Relaxed structures from a DFT study of the CsCl-type NiAl(110) / 3.4 F atoms per nm² / CsCl-type NiAl(110) junction

They can include metastable forms and reference structures, such as a clean host or a free molecule. Learned potentials proposed many of the starting structures, and made any amorphous part.

The stack (Al49F2Ni49), relaxed in r2SCAN under constraints:
100
Lattice="7.0148 0 0 2.3382 8.267 0 0 0 32" pbc="T T F"
Ni 3.507 0 6.5
Al 5.846 0.827 6.5
Ni 1.169 1.653 6.5
Al 3.507 2.48 6.5
Ni 5.846 3.307 6.5
Al 1.169 4.133 6.5
Ni 3.507 4.96 6.5
Al 5.846 5.787 6.5
Ni 8.184 6.614 6.5
Al 3.507 7.44 6.5
Ni 0 0 8.525
Al 2.338 0.827 8.525
Ni 4.676 1.653 8.525
Al 7.015 2.48 8.525
Ni 2.338 3.307 8.525
Al 4.676 4.133 8.525
Ni 7.015 4.96 8.525
Al 2.338 5.787 8.525
Ni 4.676 6.614 8.525
Al 7.015 7.44 8.525
Ni 3.506 0.016 10.539
Al 5.841 0.843 10.538
Ni 1.169 1.647 10.546
Ni 5.844 3.311 10.539
Al 1.185 4.122 10.526
Ni 3.524 4.95 10.541
Al 5.833 5.804 10.513
Al 3.519 7.439 10.548
Al 3.512 2.48 10.562
Ni 8.193 6.629 10.57
Ni 6.989 4.978 12.369
Ni 0.035 0.076 12.502
Ni 2.338 3.296 12.547
Al 2.337 5.759 12.549
Al 2.342 0.827 12.588
Ni 4.682 1.629 12.593
Al 7.026 2.513 12.61
Al 4.671 4.11 12.598
Ni 4.694 6.606 12.588
Al 7.016 7.461 12.567
F 2.094 6.139 14.356
Al 5.839 0.737 14.63
Ni 1.129 1.588 14.631
Al 3.422 2.435 14.633
Ni 5.719 3.097 14.647
Al 5.816 5.844 14.604
Al 3.489 7.446 14.63
Ni 5.846 8.241 14.631
F 7.237 4.835 14.705
Ni 3.73 4.777 14.752
Ni 4.714 6.577 16.633
Al 2.365 0.808 16.677
Ni 4.703 1.603 16.676
Al 7.057 2.457 16.673
Ni 2.372 3.283 16.718
Al 4.739 4.074 16.748
Al 7.059 7.421 16.677
Ni 2.395 8.248 16.718
Al 2.417 5.731 16.776
Ni 7.097 4.941 16.879
Al 5.883 0.804 18.723
Ni 1.208 1.612 18.708
Al 3.553 2.445 18.719
Ni 5.904 3.276 18.748
Al 5.884 5.771 18.743
Ni 8.225 6.598 18.714
Al 3.565 7.406 18.729
Ni 5.884 8.247 18.707
Al 1.233 4.09 18.765
Ni 3.579 4.917 18.786
Al 2.386 0.793 20.749
Al 7.06 7.415 20.747
Ni 4.727 1.628 20.762
Al 7.068 2.442 20.758
Ni 2.392 3.267 20.771
Al 4.732 4.097 20.771
Ni 7.061 4.931 20.776
Al 2.38 5.76 20.756
Ni 4.722 6.582 20.773
Ni 2.381 8.233 20.755
Al 5.894 0.794 22.779
Ni 1.217 1.621 22.779
Al 3.556 2.448 22.779
Ni 5.894 3.274 22.779
Al 1.217 4.101 22.779
Ni 3.556 4.928 22.779
Al 5.894 5.754 22.779
Ni 8.232 6.581 22.779
Al 3.556 7.408 22.779
Ni 5.894 8.234 22.779
Al 2.386 0.794 24.804
Ni 4.725 1.621 24.804
Al 7.063 2.448 24.804
Ni 2.386 3.274 24.804
Al 4.725 4.101 24.804
Ni 7.063 4.928 24.804
Al 2.386 5.754 24.804
Ni 4.725 6.581 24.804
Al 7.063 7.408 24.804
Ni 2.386 8.234 24.804

The stack (Al48F2Ni48), relaxed in r2SCAN under constraints:
98
Lattice="7.0148 0 0 2.3382 8.267 0 0 0 32" pbc="T T F"
Ni 3.507 0 6.5
Al 5.846 0.827 6.5
Ni 1.169 1.653 6.5
Al 3.507 2.48 6.5
Ni 5.846 3.307 6.5
Al 1.169 4.133 6.5
Ni 3.507 4.96 6.5
Al 5.846 5.787 6.5
Ni 8.184 6.614 6.5
Al 3.507 7.44 6.5
Ni 0 0 8.525
Al 2.338 0.827 8.525
Ni 4.676 1.653 8.525
Al 7.015 2.48 8.525
Ni 2.338 3.307 8.525
Al 4.676 4.133 8.525
Ni 7.015 4.96 8.525
Al 2.338 5.787 8.525
Ni 4.676 6.614 8.525
Al 7.015 7.44 8.525
Al 5.845 0.83 10.53
Al 3.51 2.479 10.513
Al 8.176 4.139 10.537
Al 5.858 5.779 10.538
Ni 8.184 6.618 10.547
Al 3.494 7.448 10.535
Ni 1.188 1.648 10.552
Ni 5.828 3.322 10.556
Ni 3.526 4.966 10.564
Ni 5.822 8.256 10.568
Ni 4.692 1.689 12.483
Al 7.014 2.476 12.538
Ni 2.33 3.277 12.472
Ni 4.668 6.602 12.497
Ni 6.997 0 12.553
Ni 7.002 4.974 12.593
Al 2.346 5.759 12.574
Al 6.996 7.458 12.572
Al 2.399 0.85 12.675
Al 4.608 4.116 12.701
Ni 3.489 2.414 14.548
Al 1.333 4.043 14.533
Ni 8.208 6.592 14.54
Al 3.462 7.462 14.499
Al 5.606 0.837 14.569
Ni 1.046 1.615 14.572
Ni 5.949 3.286 14.557
Al 5.916 5.848 14.597
F 3.958 5.519 15.531
F 5.244 7.424 15.489
Al 2.419 0.744 16.426
Al 4.615 4.023 16.45
Ni 7.041 4.795 16.483
Al 2.263 5.743 16.541
Ni 9.227 8.205 16.466
Ni 4.643 1.677 16.625
Al 6.979 2.385 16.57
Ni 2.29 3.177 16.617
Al 5.806 5.791 18.409
Al 5.798 0.773 18.522
Ni 1.171 1.528 18.508
Ni 5.797 3.318 18.529
Al 8.147 4.07 18.547
Ni 8.113 6.581 18.48
Al 3.484 7.365 18.454
Al 3.477 2.432 18.593
Ni 3.459 4.884 18.554
Ni 5.809 8.264 18.59
Al 6.987 2.435 20.528
Ni 6.964 4.918 20.519
Al 2.29 5.764 20.529
Ni 4.646 6.574 20.508
Al 6.992 7.392 20.539
Ni 9.34 8.232 20.52
Al 2.306 0.785 20.562
Ni 4.653 1.604 20.577
Ni 2.309 3.291 20.572
Al 4.649 4.102 20.556
Al 5.814 0.789 22.56
Ni 1.137 1.615 22.56
Al 3.476 2.442 22.56
Ni 5.814 3.269 22.56
Al 8.152 4.095 22.56
Ni 3.476 4.922 22.56
Al 5.814 5.749 22.56
Ni 8.152 6.575 22.56
Al 3.476 7.402 22.56
Ni 5.814 8.229 22.56
Al 2.307 0.789 24.585
Ni 4.645 1.615 24.585
Al 6.983 2.442 24.585
Ni 2.307 3.269 24.585
Al 4.645 4.095 24.585
Ni 6.983 4.922 24.585
Al 2.307 5.749 24.585
Ni 4.645 6.575 24.585
Al 6.983 7.402 24.585
Ni 9.321 8.229 24.585

The stack (Al48F2Ni48), relaxed in r2SCAN under constraints:
98
Lattice="7.0148 0 0 2.3382 8.267 0 0 0 32" pbc="T T F"
Ni 3.507 0 6.5
Al 5.846 0.827 6.5
Ni 1.169 1.653 6.5
Al 3.507 2.48 6.5
Ni 5.846 3.307 6.5
Al 1.169 4.133 6.5
Ni 3.507 4.96 6.5
Al 5.846 5.787 6.5
Ni 8.184 6.614 6.5
Al 3.507 7.44 6.5
Ni 0 0 8.525
Al 2.338 0.827 8.525
Ni 4.676 1.653 8.525
Al 7.015 2.48 8.525
Ni 2.338 3.307 8.525
Al 4.676 4.133 8.525
Ni 7.015 4.96 8.525
Al 2.338 5.787 8.525
Ni 4.676 6.614 8.525
Al 7.015 7.44 8.525
Ni 3.497 0.011 10.534
Al 5.831 0.831 10.528
Al 3.496 2.482 10.525
Al 1.169 4.127 10.537
Ni 3.515 4.941 10.542
Al 5.848 5.788 10.546
Ni 8.184 6.6 10.533
Al 3.525 7.431 10.523
Ni 1.146 1.653 10.599
Ni 5.85 3.299 10.583
Ni 2.346 8.234 12.443
Ni 4.608 1.664 12.491
Ni 2.358 3.348 12.543
Ni 7.068 4.982 12.55
Al 2.366 5.814 12.541
Al 7.035 7.48 12.55
Al 2.328 0.852 12.61
Al 4.714 4.14 12.599
Ni 4.703 6.625 12.575
Al 6.978 2.442 12.699
Al 1.262 4.214 14.545
Ni 8.208 6.727 14.521
Al 3.468 7.551 14.517
Ni 3.578 0.015 14.564
F 6.999 2.196 14.56
Al 3.659 2.525 14.617
Ni 3.499 5.032 14.57
Al 5.843 5.762 14.603
F 6.666 4.243 15.576
Al 6.828 2.4 16.412
Al 2.249 0.816 16.488
Ni 4.566 6.652 16.49
Ni 4.572 1.549 16.649
Ni 2.372 3.266 16.583
Ni 4.599 4.107 16.606
Al 2.298 5.726 16.575
Al 6.97 7.371 16.557
Ni 9.269 8.154 16.606
Ni 1.041 1.624 18.436
Al 5.726 5.628 18.419
Al 8.052 4.055 18.496
Ni 5.734 8.145 18.536
Al 5.748 0.707 18.581
Al 3.419 2.389 18.571
Ni 5.74 3.148 18.572
Ni 3.37 4.863 18.598
Ni 8.093 6.506 18.59
Al 3.413 7.367 18.565
Al 2.215 0.728 20.541
Ni 6.897 4.86 20.523
Ni 4.58 6.502 20.533
Ni 4.567 1.548 20.584
Al 6.915 2.368 20.555
Ni 2.222 3.202 20.564
Al 4.571 4.028 20.57
Al 2.232 5.676 20.582
Al 6.892 7.33 20.566
Ni 9.232 8.142 20.587
Al 5.735 0.719 22.581
Ni 1.059 1.546 22.581
Al 3.397 2.373 22.581
Ni 5.735 3.199 22.581
Al 8.073 4.026 22.581
Ni 3.397 4.853 22.581
Al 5.735 5.68 22.581
Ni 8.073 6.506 22.581
Al 3.397 7.333 22.581
Ni 5.735 8.16 22.581
Al 2.228 0.719 24.606
Ni 4.566 1.546 24.606
Al 6.904 2.373 24.606
Ni 2.228 3.199 24.606
Al 4.566 4.026 24.606
Ni 6.904 4.853 24.606
Al 2.228 5.68 24.606
Ni 4.566 6.506 24.606
Al 6.904 7.333 24.606
Ni 9.243 8.16 24.606

The stack (Al47F2Ni47), relaxed in r2SCAN under constraints:
96
Lattice="7.0148 0 0 2.3382 8.267 0 0 0 32" pbc="T T F"
Ni 3.507 0 6.5
Al 5.846 0.827 6.5
Ni 1.169 1.653 6.5
Al 3.507 2.48 6.5
Ni 5.846 3.307 6.5
Al 1.169 4.133 6.5
Ni 3.507 4.96 6.5
Al 5.846 5.787 6.5
Ni 8.184 6.614 6.5
Al 3.507 7.44 6.5
Ni 0 0 8.525
Al 2.338 0.827 8.525
Ni 4.676 1.653 8.525
Al 7.015 2.48 8.525
Ni 2.338 3.307 8.525
Al 4.676 4.133 8.525
Ni 7.015 4.96 8.525
Al 2.338 5.787 8.525
Ni 4.676 6.614 8.525
Al 7.015 7.44 8.525
Al 5.851 0.818 10.523
Ni 1.182 1.641 10.534
Ni 5.843 3.307 10.522
Al 1.175 4.131 10.539
Ni 3.502 4.965 10.546
Al 5.837 5.797 10.539
Al 3.512 7.44 10.549
Ni 3.508 0.014 10.582
Al 3.503 2.49 10.568
Ni 8.174 6.606 10.554
Ni 7.007 0.014 12.544
Ni 4.745 1.628 12.544
Al 7.051 2.485 12.519
Al 4.701 4.152 12.55
Ni 7.005 4.938 12.508
Al 2.377 0.844 12.611
Ni 2.304 3.373 12.628
Al 2.315 5.824 12.59
Ni 4.659 6.616 12.563
Al 6.994 7.413 12.619
Al 3.579 2.516 14.517
Ni 5.89 3.266 14.463
Ni 3.574 4.999 14.499
Al 5.898 0.855 14.605
Ni 1.207 1.758 14.575
Al 3.607 7.521 14.553
Al 8.088 4.316 14.704
F 7.856 5.991 15.432
Al 5.058 4.431 16.397
Al 2.374 6.141 16.439
Ni 0.255 0.353 16.523
Ni 4.881 1.949 16.528
Ni 7.204 2.876 16.544
Ni 2.687 3.652 16.496
Al 2.535 1.15 16.553
F 5.725 6.12 16.564
Al 1.268 4.411 18.357
Al 6.074 6.179 18.362
Al 6.058 1.151 18.464
Ni 1.366 1.966 18.517
Al 3.692 2.803 18.524
Ni 3.606 5.237 18.536
Al 3.726 7.75 18.474
Ni 3.736 0.369 18.556
Ni 5.956 3.645 18.555
Ni 8.448 6.947 18.563
Ni 7.196 5.286 20.437
Ni 4.887 6.927 20.449
Ni 0.197 0.318 20.52
Al 2.527 1.147 20.516
Ni 4.873 1.977 20.521
Al 7.193 2.804 20.509
Ni 2.48 3.631 20.497
Al 4.845 4.467 20.514
Al 2.527 6.104 20.526
Al 7.217 7.764 20.511
Ni 3.695 0.325 22.52
Al 6.033 1.152 22.52
Ni 1.356 1.978 22.52
Al 3.695 2.805 22.52
Ni 6.033 3.632 22.52
Al 1.356 4.459 22.52
Ni 3.695 5.285 22.52
Al 6.033 6.112 22.52
Ni 8.371 6.939 22.52
Al 3.695 7.765 22.52
Ni 0.187 0.325 24.545
Al 2.526 1.152 24.545
Ni 4.864 1.978 24.545
Al 7.202 2.805 24.545
Ni 2.526 3.632 24.545
Al 4.864 4.459 24.545
Ni 7.202 5.285 24.545
Al 2.526 6.112 24.545
Ni 4.864 6.939 24.545
Al 7.202 7.765 24.545

The stack (Al52F2Ni52), relaxed in r2SCAN under constraints:
106
Lattice="7.0148 0 0 2.3382 8.267 0 0 0 32" pbc="T T F"
Ni 3.507 0 6.5
Al 5.846 0.827 6.5
Ni 1.169 1.653 6.5
Al 3.507 2.48 6.5
Ni 5.846 3.307 6.5
Al 1.169 4.133 6.5
Ni 3.507 4.96 6.5
Al 5.846 5.787 6.5
Ni 8.184 6.614 6.5
Al 3.507 7.44 6.5
Ni 0 0 8.525
Al 2.338 0.827 8.525
Ni 4.676 1.653 8.525
Al 7.015 2.48 8.525
Ni 2.338 3.307 8.525
Al 4.676 4.133 8.525
Ni 7.015 4.96 8.525
Al 2.338 5.787 8.525
Ni 4.676 6.614 8.525
Al 7.015 7.44 8.525
Al 5.858 0.822 10.527
Ni 1.202 1.635 10.538
Al 3.503 2.479 10.532
Ni 5.813 3.322 10.532
Al 8.172 4.145 10.526
Al 5.849 5.782 10.508
Al 3.505 7.445 10.533
Ni 3.498 0.009 10.567
Ni 3.491 4.97 10.585
Ni 8.202 6.598 10.587
Ni 4.725 6.585 12.436
Ni 0.043 0.056 12.532
Ni 4.724 1.676 12.494
Al 7.017 2.491 12.475
Ni 2.283 3.312 12.464
Ni 6.95 4.966 12.538
Al 7.042 7.445 12.557
Al 2.416 0.792 12.745
Al 4.578 4.115 12.655
Al 2.379 5.861 12.728
Al 5.779 0.817 14.523
Ni 1.071 1.689 14.495
Ni 3.493 2.502 14.485
Ni 5.925 3.307 14.462
Al 1.216 4.105 14.482
Ni 3.554 7.353 14.529
F 7.056 7.512 14.519
Al 5.687 5.909 14.562
Al 2.183 0.587 16.302
F 5.59 0.572 16.339
Al 4.501 3.917 16.302
Al 2.276 5.77 16.301
Al 6.908 2.407 16.472
Ni 2.175 3.135 16.476
Ni 6.907 4.835 16.461
Ni 4.577 6.413 16.574
Al 5.641 0.577 18.253
Ni 1.022 1.489 18.441
Al 3.388 2.258 18.358
Al 8.053 3.958 18.448
Ni 3.366 4.751 18.364
Al 5.713 5.592 18.444
Ni 8.019 6.382 18.431
Al 3.303 7.264 18.397
Ni 5.726 3.104 18.461
Ni 5.611 8.066 18.458
Al 2.168 0.623 20.447
Ni 4.525 1.431 20.358
Ni 2.196 3.091 20.413
Al 4.509 3.93 20.428
Ni 6.85 4.744 20.442
Al 2.178 5.583 20.422
Ni 4.497 6.415 20.437
Al 6.84 7.233 20.423
Ni 9.159 8.075 20.364
Al 6.863 2.268 20.45
Al 5.675 0.617 22.429
Al 3.354 2.268 22.436
Ni 3.341 4.755 22.444
Ni 8.003 6.398 22.447
Al 3.322 7.236 22.438
Ni 1.006 1.439 22.478
Ni 5.687 3.102 22.452
Al 8.027 3.92 22.451
Al 5.673 5.578 22.454
Ni 5.673 8.057 22.468
Al 2.169 0.617 24.467
Ni 4.508 1.444 24.467
Al 6.846 2.271 24.467
Ni 2.169 3.097 24.467
Al 4.508 3.924 24.467
Ni 6.846 4.751 24.467
Al 2.169 5.577 24.467
Ni 4.508 6.404 24.467
Al 6.846 7.231 24.467
Ni 9.184 8.058 24.467
Al 5.677 0.617 26.492
Ni 1 1.444 26.492
Al 3.338 2.271 26.492
Ni 5.677 3.097 26.492
Al 8.015 3.924 26.492
Ni 3.338 4.751 26.492
Al 5.677 5.577 26.492
Ni 8.015 6.404 26.492
Al 3.338 7.231 26.492
Ni 5.677 8.058 26.492

One of the parted halves (Al25Ni24), relaxed in r2SCAN with the first 20 atoms held:
49
Lattice="7.0148 0 0 2.3382 8.267 0 0 0 32" pbc="T T F"
Ni 3.507 0 6.5
Al 5.846 0.827 6.5
Ni 1.169 1.653 6.5
Al 3.507 2.48 6.5
Ni 5.846 3.307 6.5
Al 1.169 4.133 6.5
Ni 3.507 4.96 6.5
Al 5.846 5.787 6.5
Ni 8.184 6.614 6.5
Al 3.507 7.44 6.5
Ni 0 0 8.525
Al 2.338 0.827 8.525
Ni 4.676 1.653 8.525
Al 7.015 2.48 8.525
Ni 2.338 3.307 8.525
Al 4.676 4.133 8.525
Ni 7.015 4.96 8.525
Al 2.338 5.787 8.525
Ni 4.676 6.614 8.525
Al 7.015 7.44 8.525
Al 5.843 0.824 10.537
Ni 1.168 1.657 10.529
Al 3.508 2.481 10.529
Ni 5.848 3.305 10.529
Al 1.173 4.137 10.537
Al 5.847 5.786 10.534
Al 3.507 7.443 10.535
Ni 3.495 4.977 10.557
Ni 8.184 6.614 10.604
Ni 5.858 8.252 10.556
Ni 7.015 0.005 12.533
Al 2.328 0.842 12.539
Ni 4.674 1.656 12.528
Ni 2.343 3.307 12.528
Al 4.688 4.122 12.539
Ni 7.015 4.958 12.532
Ni 4.677 6.615 12.524
Al 7.015 2.482 12.552
Al 2.315 5.801 12.663
Al 7.039 7.43 12.662
Ni 3.43 0.061 14.461
Ni 1.127 1.606 14.483
Ni 5.89 3.358 14.483
Ni 3.587 4.903 14.461
Al 5.807 0.868 14.609
Al 1.209 4.095 14.608
Al 5.846 5.825 14.611
Al 3.509 7.407 14.611
Al 3.508 2.482 14.672

One of the parted halves (Al23F2Ni24), relaxed in r2SCAN with the first 20 atoms held:
49
Lattice="7.0148 0 0 2.3382 8.267 0 0 0 32" pbc="T T F"
Ni 3.603 0.078 22.565
Al 5.941 0.904 22.565
Ni 1.265 1.731 22.565
Al 3.603 2.558 22.565
Ni 5.941 3.384 22.565
Al 1.265 4.211 22.565
Ni 3.603 5.038 22.565
Al 5.941 5.864 22.565
Ni 8.28 6.691 22.565
Al 3.603 7.518 22.565
Ni 0.096 0.078 24.59
Al 2.434 0.904 24.59
Ni 4.772 1.731 24.59
Al 7.11 2.558 24.59
Ni 2.434 3.384 24.59
Al 4.772 4.211 24.59
Ni 7.11 5.038 24.59
Al 2.434 5.864 24.59
Ni 4.772 6.691 24.59
Al 7.11 7.518 24.59
F 7.832 3.375 15.292
F 4.942 5.255 15.257
Al 7.004 2.39 16.44
Al 4.623 4.042 16.444
Al 2.424 0.753 16.514
Ni 0.09 0.031 16.702
Ni 4.712 1.674 16.674
Ni 2.463 3.124 16.66
Ni 4.506 6.682 16.676
Al 5.946 5.833 18.444
Ni 1.195 1.749 18.549
Ni 5.935 3.372 18.488
Al 1.259 4.224 18.464
Ni 3.577 4.999 18.473
Ni 5.956 8.246 18.503
Al 5.895 0.851 18.56
Al 3.57 2.507 18.585
Ni 8.273 6.674 18.6
Al 3.576 7.492 18.6
Al 2.438 0.888 20.532
Al 7.103 2.569 20.547
Al 4.762 4.212 20.52
Ni 7.104 5.032 20.522
Al 2.434 5.852 20.541
Ni 0.096 0.094 20.569
Ni 4.774 1.74 20.565
Ni 2.429 3.39 20.571
Ni 4.787 6.67 20.556
Al 7.106 7.506 20.552

One of the parted halves (Al28F2Ni28), relaxed in r2SCAN with the first 20 atoms held:
58
Lattice="7.0148 0 0 2.3382 8.267 0 0 0 32" pbc="T T F"
Ni 3.603 0.078 22.565
Al 5.941 0.904 22.565
Ni 1.265 1.731 22.565
Al 3.603 2.558 22.565
Ni 5.941 3.384 22.565
Al 1.265 4.211 22.565
Ni 3.603 5.038 22.565
Al 5.941 5.864 22.565
Ni 8.28 6.691 22.565
Al 3.603 7.518 22.565
Ni 0.096 0.078 24.59
Al 2.434 0.904 24.59
Ni 4.772 1.731 24.59
Al 7.11 2.558 24.59
Ni 2.434 3.384 24.59
Al 4.772 4.211 24.59
Ni 7.11 5.038 24.59
Al 2.434 5.864 24.59
Ni 4.772 6.691 24.59
Al 7.11 7.518 24.59
F 4.583 1.331 13.388
F 7.032 7.215 14.205
Al 3.574 2.47 14.457
Al 1.308 4.03 14.45
Al 5.723 0.482 14.619
Ni 1.027 1.631 14.72
Ni 5.963 3.571 14.662
Ni 3.597 4.893 14.717
Al 5.778 5.975 14.664
Ni 3.451 7.431 14.706
Al 2.495 0.724 16.356
Al 2.28 5.877 16.446
Ni 4.792 1.751 16.527
Ni 2.464 3.271 16.549
Ni 0.044 0.117 16.613
Al 7.078 2.632 16.571
Al 4.795 4.18 16.615
Ni 4.568 6.594 16.627
Ni 3.607 0.04 18.432
Al 5.978 5.867 18.437
Al 5.918 0.883 18.542
Ni 1.288 1.725 18.478
Al 3.6 2.519 18.549
Al 1.238 4.222 18.485
Ni 3.555 5.038 18.537
Ni 8.305 6.693 18.533
Ni 5.92 3.352 18.6
Al 3.596 7.532 18.575
Al 2.447 0.895 20.524
Ni 2.433 3.391 20.534
Ni 7.093 5.037 20.507
Al 7.096 7.516 20.526
Ni 0.091 0.071 20.571
Ni 4.783 1.733 20.559
Al 7.13 2.545 20.552
Al 4.759 4.219 20.555
Al 2.422 5.863 20.555
Ni 4.778 6.684 20.56

One of the parted halves (Al23F2Ni24), relaxed in r2SCAN with the first 20 atoms held:
49
Lattice="7.0148 0 0 2.3382 8.267 0 0 0 32" pbc="T T F"
Ni 3.507 0 6.5
Al 5.846 0.827 6.5
Ni 1.169 1.653 6.5
Al 3.507 2.48 6.5
Ni 5.846 3.307 6.5
Al 1.169 4.133 6.5
Ni 3.507 4.96 6.5
Al 5.846 5.787 6.5
Ni 8.184 6.614 6.5
Al 3.507 7.44 6.5
Ni 0 0 8.525
Al 2.338 0.827 8.525
Ni 4.676 1.653 8.525
Al 7.015 2.48 8.525
Ni 2.338 3.307 8.525
Al 4.676 4.133 8.525
Ni 7.015 4.96 8.525
Al 2.338 5.787 8.525
Ni 4.676 6.614 8.525
Al 7.015 7.44 8.525
Al 5.841 0.812 10.542
Al 3.495 2.467 10.533
Ni 5.84 3.298 10.487
Al 8.175 4.147 10.528
Ni 3.484 4.99 10.542
Al 5.863 5.78 10.51
Ni 1.181 1.643 10.551
Ni 8.212 6.606 10.578
Al 3.501 7.443 10.605
Ni 5.829 8.26 10.575
Ni 4.613 1.608 12.531
Al 6.971 2.49 12.494
Ni 2.295 3.346 12.485
Al 4.672 4.076 12.461
Ni 4.819 6.475 12.528
Ni 6.942 0.081 12.612
Ni 7.017 4.975 12.568
Al 7.036 7.445 12.614
Al 2.325 0.725 12.657
Al 2.356 5.904 12.727
Ni 1.014 1.657 14.396
Ni 5.707 3.172 14.362
Ni 3.566 4.733 14.372
Ni 3.666 7.427 14.353
Al 3.372 2.387 14.56
Al 8.153 4.072 14.617
Al 5.796 5.615 14.752
F 7.361 5.318 15.722
F 5.237 6.957 15.697

One of the parted halves (Al25Ni24), relaxed in r2SCAN with the first 20 atoms held:
49
Lattice="7.0148 0 0 2.3382 8.267 0 0 0 32" pbc="T T F"
Ni 3.603 0.078 22.565
Al 5.941 0.904 22.565
Ni 1.265 1.731 22.565
Al 3.603 2.558 22.565
Ni 5.941 3.384 22.565
Al 1.265 4.211 22.565
Ni 3.603 5.038 22.565
Al 5.941 5.864 22.565
Ni 8.28 6.691 22.565
Al 3.603 7.518 22.565
Ni 0.096 0.078 24.59
Al 2.434 0.904 24.59
Ni 4.772 1.731 24.59
Al 7.11 2.558 24.59
Ni 2.434 3.384 24.59
Al 4.772 4.211 24.59
Ni 7.11 5.038 24.59
Al 2.434 5.864 24.59
Ni 4.772 6.691 24.59
Al 7.11 7.518 24.59
Al 2.43 0.899 16.419
Al 7.146 2.513 16.483
Al 4.767 4.241 16.48
Al 2.432 5.823 16.479
Al 7.068 7.553 16.482
Ni 0.049 0.022 16.607
Ni 4.812 1.775 16.607
Ni 2.508 3.32 16.629
Ni 4.691 6.744 16.63
Al 1.238 4.218 18.428
Al 5.961 5.846 18.428
Al 5.937 0.899 18.538
Ni 3.595 0.073 18.562
Ni 1.265 1.724 18.563
Al 3.61 2.539 18.552
Ni 5.937 3.374 18.559
Ni 3.599 5.032 18.567
Ni 8.275 6.689 18.558
Al 3.588 7.525 18.551
Ni 2.42 3.398 20.534
Ni 7.108 5.035 20.487
Ni 4.783 6.672 20.534
Ni 0.092 0.077 20.561
Al 2.432 0.902 20.562
Ni 4.772 1.726 20.562
Al 7.112 2.558 20.554
Al 4.771 4.207 20.556
Al 2.431 5.863 20.556
Al 7.105 7.512 20.553

One of the parted halves (Al28F2Ni28), relaxed in r2SCAN with the first 20 atoms held:
58
Lattice="7.0148 0 0 2.3382 8.267 0 0 0 32" pbc="T T F"
Ni 3.603 0.078 22.565
Al 5.941 0.904 22.565
Ni 1.265 1.731 22.565
Al 3.603 2.558 22.565
Ni 5.941 3.384 22.565
Al 1.265 4.211 22.565
Ni 3.603 5.038 22.565
Al 5.941 5.864 22.565
Ni 8.28 6.691 22.565
Al 3.603 7.518 22.565
Ni 0.096 0.078 24.59
Al 2.434 0.904 24.59
Ni 4.772 1.731 24.59
Al 7.11 2.558 24.59
Ni 2.434 3.384 24.59
Al 4.772 4.211 24.59
Ni 7.11 5.038 24.59
Al 2.434 5.864 24.59
Ni 4.772 6.691 24.59
Al 7.11 7.518 24.59
F 4.585 1.328 13.389
F 7.035 7.211 14.207
Al 3.573 2.469 14.457
Al 1.309 4.029 14.45
Al 5.722 0.483 14.62
Ni 1.027 1.63 14.719
Ni 5.965 3.572 14.662
Ni 3.597 4.892 14.718
Al 5.778 5.976 14.664
Ni 3.455 7.43 14.706
Al 2.495 0.724 16.356
Al 2.281 5.877 16.446
Ni 4.791 1.751 16.528
Ni 0.044 0.116 16.612
Al 7.078 2.631 16.571
Ni 2.465 3.272 16.55
Al 4.796 4.18 16.615
Ni 4.569 6.593 16.627
Ni 3.607 0.04 18.433
Al 5.979 5.866 18.437
Al 5.918 0.882 18.542
Ni 1.288 1.725 18.477
Al 3.6 2.518 18.55
Al 1.238 4.221 18.485
Ni 3.555 5.038 18.537
Ni 8.305 6.692 18.533
Ni 5.921 3.351 18.6
Al 3.595 7.532 18.575
Al 2.447 0.894 20.524
Ni 2.433 3.391 20.534
Ni 7.093 5.037 20.507
Al 7.097 7.515 20.526
Ni 0.09 0.07 20.571
Ni 4.782 1.733 20.558
Al 7.13 2.545 20.552
Al 4.759 4.219 20.555
Al 2.422 5.863 20.555
Ni 4.778 6.684 20.559

One of the parted halves (Al23FNi24), relaxed in r2SCAN with the first 20 atoms held:
48
Lattice="7.0148 0 0 2.3382 8.267 0 0 0 32" pbc="T T F"
Ni 3.507 0 6.5
Al 5.846 0.827 6.5
Ni 1.169 1.653 6.5
Al 3.507 2.48 6.5
Ni 5.846 3.307 6.5
Al 1.169 4.133 6.5
Ni 3.507 4.96 6.5
Al 5.846 5.787 6.5
Ni 8.184 6.614 6.5
Al 3.507 7.44 6.5
Ni 0 0 8.525
Al 2.338 0.827 8.525
Ni 4.676 1.653 8.525
Al 7.015 2.48 8.525
Ni 2.338 3.307 8.525
Al 4.676 4.133 8.525
Ni 7.015 4.96 8.525
Al 2.338 5.787 8.525
Ni 4.676 6.614 8.525
Al 7.015 7.44 8.525
Al 5.841 0.825 10.531
Al 3.509 2.467 10.53
Ni 5.845 3.303 10.506
Al 8.173 4.15 10.535
Ni 3.491 4.99 10.544
Al 5.862 5.783 10.519
Ni 1.189 1.65 10.55
Ni 8.206 6.614 10.577
Al 3.505 7.447 10.584
Ni 5.836 8.265 10.58
Ni 6.937 0.076 12.543
Ni 4.65 1.63 12.549
Al 6.984 2.481 12.521
Ni 2.318 3.321 12.461
Al 4.662 4.088 12.49
Ni 4.793 6.507 12.528
Ni 7.004 4.987 12.589
Al 7.033 7.458 12.625
Al 2.343 0.722 12.667
Al 2.32 5.864 12.69
Ni 3.53 7.344 14.312
Ni 1.048 1.563 14.405
Ni 5.774 3.283 14.413
Ni 3.505 4.793 14.405
Al 3.418 2.411 14.554
Al 1.144 3.982 14.555
Al 5.701 5.693 14.684
F 6.402 6.669 15.847
